Relaxed structures from a DFT study of MoI adsorbed on Mo(321)

They can include metastable forms and reference structures, such as a clean host or a free molecule. Learned potentials proposed many of the starting structures, and made any amorphous part.

A slab (IMo67), relaxed in rev-vdW-DF2 with the first 30 atoms held:
68
Lattice="9.9571 0 0 -1.9914 11.1768 0 0 0 25" pbc="T T F"
Mo 0 0 6
Mo 7.966 1.863 6
Mo 5.974 3.726 6
Mo 3.983 5.588 6
Mo 1.991 7.451 6
Mo 0 9.314 6
Mo 2.987 0.532 6.841
Mo 0.996 2.395 6.841
Mo 8.961 4.258 6.841
Mo 6.97 6.121 6.841
Mo 4.978 7.983 6.841
Mo 2.987 9.846 6.841
Mo 5.974 1.065 7.683
Mo 3.983 2.927 7.683
Mo 1.991 4.79 7.683
Mo 0 6.653 7.683
Mo 7.966 8.516 7.683
Mo 5.974 10.379 7.683
Mo 8.961 1.597 8.525
Mo 6.97 3.46 8.525
Mo 4.978 5.322 8.525
Mo 2.987 7.185 8.525
Mo 0.996 9.048 8.525
Mo -0.996 10.911 8.525
Mo 3.983 0.266 9.366
Mo 1.991 2.129 9.366
Mo 0 3.992 9.366
Mo 7.966 5.854 9.366
Mo 5.974 7.717 9.366
Mo 3.983 9.58 9.366
Mo 6.988 0.797 10.224
Mo 5 2.651 10.227
Mo 3.013 4.514 10.215
Mo 1.019 6.374 10.205
Mo -0.99 8.242 10.174
Mo 6.979 10.106 10.229
Mo 0.021 10.622 11.036
Mo 0.045 1.311 11.069
Mo 8.004 3.169 11.077
Mo 6.018 5.026 11.075
Mo 4.024 6.899 11.073
Mo 2.032 8.766 11.056
Mo 3.017 1.835 11.917
Mo 1.04 3.705 11.912
Mo -0.95 5.57 11.902
Mo 7.003 7.431 11.891
Mo 5.028 9.303 11.9
Mo 3.029 11.152 11.92
Mo 0.007 7.998 12.692
Mo 7.993 0.552 12.789
Mo 5.984 2.367 12.801
Mo 4.018 4.237 12.773
Mo 2.038 6.091 12.8
Mo 7.967 9.845 12.755
Mo 0.971 1.099 13.479
Mo 8.928 2.946 13.493
Mo 6.969 4.811 13.512
Mo 5.003 6.646 13.495
Mo 2.976 8.464 13.524
Mo 0.952 10.373 13.543
Mo 1.961 3.445 14.25
Mo 7.995 7.172 14.243
Mo 5.959 9.02 14.214
Mo 3.974 10.845 14.246
Mo 3.915 1.638 14.267
Mo 0.032 5.372 14.259
Mo 0.905 7.92 14.924
I 1.902 10.661 16.299

A slab (IMo67), relaxed in rev-vdW-DF2 with the first 30 atoms held:
68
Lattice="9.9571 0 0 -1.9914 11.1768 0 0 0 25" pbc="T T F"
Mo 0 0 6
Mo 7.966 1.863 6
Mo 5.974 3.726 6
Mo 3.983 5.588 6
Mo 1.991 7.451 6
Mo 0 9.314 6
Mo 2.987 0.532 6.841
Mo 0.996 2.395 6.841
Mo 8.961 4.258 6.841
Mo 6.97 6.121 6.841
Mo 4.978 7.983 6.841
Mo 2.987 9.846 6.841
Mo 5.974 1.065 7.683
Mo 3.983 2.927 7.683
Mo 1.991 4.79 7.683
Mo 0 6.653 7.683
Mo 7.966 8.516 7.683
Mo 5.974 10.379 7.683
Mo 8.961 1.597 8.525
Mo 6.97 3.46 8.525
Mo 4.978 5.322 8.525
Mo 2.987 7.185 8.525
Mo 0.996 9.048 8.525
Mo -0.996 10.911 8.525
Mo 3.983 0.266 9.366
Mo 1.991 2.129 9.366
Mo 0 3.992 9.366
Mo 7.966 5.854 9.366
Mo 5.974 7.717 9.366
Mo 3.983 9.58 9.366
Mo 6.973 0.788 10.178
Mo 4.987 2.658 10.222
Mo 3.009 4.522 10.219
Mo 1.018 6.383 10.22
Mo -0.973 8.239 10.222
Mo 6.991 10.099 10.211
Mo 0.047 1.305 11.06
Mo 7.998 3.172 11.052
Mo 6.02 5.034 11.063
Mo 4.025 6.895 11.07
Mo 2.033 8.758 11.079
Mo 0.037 10.62 11.074
Mo 3.033 1.847 11.905
Mo 1.042 3.702 11.912
Mo -0.955 5.557 11.915
Mo 7.012 7.429 11.919
Mo 5.009 9.292 11.911
Mo 2.996 11.174 11.86
Mo 7.96 0.534 12.685
Mo 5.987 2.389 12.751
Mo 4 4.27 12.781
Mo 2.017 6.112 12.772
Mo 0.025 7.967 12.771
Mo 8.004 9.823 12.831
Mo 0.975 1.068 13.541
Mo 8.943 2.908 13.542
Mo 6.952 4.8 13.491
Mo 4.95 6.659 13.489
Mo 2.99 8.552 13.491
Mo 1.009 10.387 13.482
Mo 3.969 1.57 14.219
Mo 1.965 3.439 14.235
Mo -0.023 5.284 14.229
Mo 7.942 7.149 14.249
Mo 6.029 9.001 14.299
Mo 3.993 10.949 14.27
Mo 8.814 0.4 14.919
I 5.133 10.126 16.779

A slab (IMo67), relaxed in rev-vdW-DF2 with the first 30 atoms held:
68
Lattice="9.9571 0 0 -1.9914 11.1768 0 0 0 25" pbc="T T F"
Mo 0 0 6
Mo 7.966 1.863 6
Mo 5.974 3.726 6
Mo 3.983 5.588 6
Mo 1.991 7.451 6
Mo 0 9.314 6
Mo 2.987 0.532 6.841
Mo 0.996 2.395 6.841
Mo 8.961 4.258 6.841
Mo 6.97 6.121 6.841
Mo 4.978 7.983 6.841
Mo 2.987 9.846 6.841
Mo 5.974 1.065 7.683
Mo 3.983 2.927 7.683
Mo 1.991 4.79 7.683
Mo 0 6.653 7.683
Mo 7.966 8.516 7.683
Mo 5.974 10.379 7.683
Mo 8.961 1.597 8.525
Mo 6.97 3.46 8.525
Mo 4.978 5.322 8.525
Mo 2.987 7.185 8.525
Mo 0.996 9.048 8.525
Mo -0.996 10.911 8.525
Mo 3.983 0.266 9.366
Mo 1.991 2.129 9.366
Mo 0 3.992 9.366
Mo 7.966 5.854 9.366
Mo 5.974 7.717 9.366
Mo 3.983 9.58 9.366
Mo 6.991 0.796 10.218
Mo 5 2.654 10.223
Mo 3.009 4.505 10.207
Mo 1.013 6.379 10.211
Mo -0.984 8.245 10.191
Mo 6.982 10.108 10.227
Mo 0.045 1.31 11.066
Mo 8.006 3.171 11.072
Mo 6.01 5.027 11.069
Mo 4.027 6.894 11.072
Mo 2.023 8.759 11.059
Mo 0.033 10.624 11.064
Mo 3.022 1.837 11.921
Mo 1.031 3.7 11.921
Mo -0.982 5.581 11.853
Mo 7.002 7.437 11.897
Mo 5.018 9.3 11.899
Mo 3.028 11.147 11.914
Mo 2.033 6.073 12.735
Mo 7.982 0.553 12.781
Mo 5.993 2.378 12.778
Mo 3.992 4.235 12.785
Mo 0.005 7.997 12.757
Mo 7.972 9.85 12.753
Mo 0.984 1.091 13.495
Mo 8.942 2.952 13.479
Mo 6.971 4.815 13.487
Mo 4.978 6.651 13.486
Mo 2.944 8.48 13.539
Mo 0.958 10.388 13.545
Mo 3.965 1.553 14.249
Mo 7.953 7.194 14.238
Mo 5.933 9.029 14.206
Mo 3.949 10.876 14.232
Mo 2.008 3.431 14.3
Mo 0.024 5.367 14.262
Mo 1.03 7.674 14.961
I 1.55 5.134 16.612

A slab (IMo67), relaxed in rev-vdW-DF2 with the first 30 atoms held:
68
Lattice="9.9571 0 0 -1.9914 11.1768 0 0 0 25" pbc="T T F"
Mo 0 0 6
Mo 7.966 1.863 6
Mo 5.974 3.726 6
Mo 3.983 5.588 6
Mo 1.991 7.451 6
Mo 0 9.314 6
Mo 2.987 0.532 6.841
Mo 0.996 2.395 6.841
Mo 8.961 4.258 6.841
Mo 6.97 6.121 6.841
Mo 4.978 7.983 6.841
Mo 2.987 9.846 6.841
Mo 5.974 1.065 7.683
Mo 3.983 2.927 7.683
Mo 1.991 4.79 7.683
Mo 0 6.653 7.683
Mo 7.966 8.516 7.683
Mo 5.974 10.379 7.683
Mo 8.961 1.597 8.525
Mo 6.97 3.46 8.525
Mo 4.978 5.322 8.525
Mo 2.987 7.185 8.525
Mo 0.996 9.048 8.525
Mo -0.996 10.911 8.525
Mo 3.983 0.266 9.366
Mo 1.991 2.129 9.366
Mo 0 3.992 9.366
Mo 7.966 5.854 9.366
Mo 5.974 7.717 9.366
Mo 3.983 9.58 9.366
Mo 6.992 0.791 10.211
Mo 4.988 2.654 10.178
Mo 2.995 4.519 10.232
Mo 1.016 6.38 10.222
Mo -0.973 8.246 10.214
Mo 6.994 10.103 10.21
Mo 0.041 1.315 11.077
Mo 8 3.164 11.05
Mo 6.008 5.033 11.064
Mo 4.023 6.896 11.066
Mo 2.03 8.756 11.071
Mo 0.046 10.625 11.068
Mo 3.018 1.858 11.892
Mo 1.032 3.716 11.92
Mo -0.964 5.565 11.9
Mo 7.01 7.43 11.904
Mo 5.02 9.286 11.909
Mo 3.032 11.163 11.902
Mo 5.971 2.407 12.727
Mo 8.034 0.498 12.783
Mo 3.992 4.261 12.761
Mo 1.993 6.128 12.805
Mo 0.026 7.971 12.768
Mo 7.992 9.833 12.766
Mo 1.033 1.032 13.476
Mo 6.946 4.824 13.513
Mo 4.946 6.68 13.494
Mo 2.952 8.516 13.489
Mo 1.004 10.398 13.503
Mo 8.925 2.904 13.555
Mo 1.987 3.389 14.244
Mo 7.945 7.158 14.228
Mo 5.936 9.018 14.233
Mo 3.993 1.602 14.257
Mo -0.057 5.394 14.266
Mo 4.035 10.955 14.254
Mo 6.853 2.145 14.944
I -0.061 3.413 16.312

A slab (IMo67), relaxed in rev-vdW-DF2 with the first 30 atoms held:
68
Lattice="9.9571 0 0 -1.9914 11.1768 0 0 0 25" pbc="T T F"
Mo 0 0 6
Mo 7.966 1.863 6
Mo 5.974 3.726 6
Mo 3.983 5.588 6
Mo 1.991 7.451 6
Mo 0 9.314 6
Mo 2.987 0.532 6.841
Mo 0.996 2.395 6.841
Mo 8.961 4.258 6.841
Mo 6.97 6.121 6.841
Mo 4.978 7.983 6.841
Mo 2.987 9.846 6.841
Mo 5.974 1.065 7.683
Mo 3.983 2.927 7.683
Mo 1.991 4.79 7.683
Mo 0 6.653 7.683
Mo 7.966 8.516 7.683
Mo 5.974 10.379 7.683
Mo 8.961 1.597 8.525
Mo 6.97 3.46 8.525
Mo 4.978 5.322 8.525
Mo 2.987 7.185 8.525
Mo 0.996 9.048 8.525
Mo -0.996 10.911 8.525
Mo 3.983 0.266 9.366
Mo 1.991 2.129 9.366
Mo 0 3.992 9.366
Mo 7.966 5.854 9.366
Mo 5.974 7.717 9.366
Mo 3.983 9.58 9.366
Mo 6.992 0.788 10.208
Mo 4.983 2.648 10.17
Mo 2.994 4.514 10.235
Mo 1.015 6.383 10.218
Mo -0.975 8.243 10.221
Mo 6.992 10.104 10.216
Mo 0.039 1.313 11.079
Mo 8.01 3.167 11.064
Mo 6.006 5.033 11.051
Mo 4.025 6.9 11.061
Mo 2.031 8.759 11.07
Mo 0.041 10.621 11.076
Mo 3.008 1.845 11.892
Mo 1.018 3.714 11.894
Mo -0.953 5.552 11.922
Mo 7.008 7.424 11.914
Mo 5.022 9.291 11.91
Mo 3.024 11.154 11.899
Mo 5.964 2.405 12.689
Mo 3.969 4.263 12.726
Mo 8.027 0.51 12.808
Mo 1.997 6.14 12.782
Mo 0.012 7.97 12.771
Mo 7.991 9.837 12.769
Mo 1.022 1.09 13.497
Mo 6.942 4.81 13.534
Mo 4.956 6.668 13.479
Mo 2.953 8.526 13.488
Mo 0.992 10.394 13.509
Mo 8.929 2.91 13.561
Mo -0.007 5.283 14.239
Mo 7.935 7.158 14.23
Mo 5.947 9.016 14.236
Mo 4.01 1.552 14.272
Mo 1.989 3.464 14.266
Mo 4.023 10.948 14.255
Mo 6.706 2.256 14.95
I 4.258 3.323 16.401
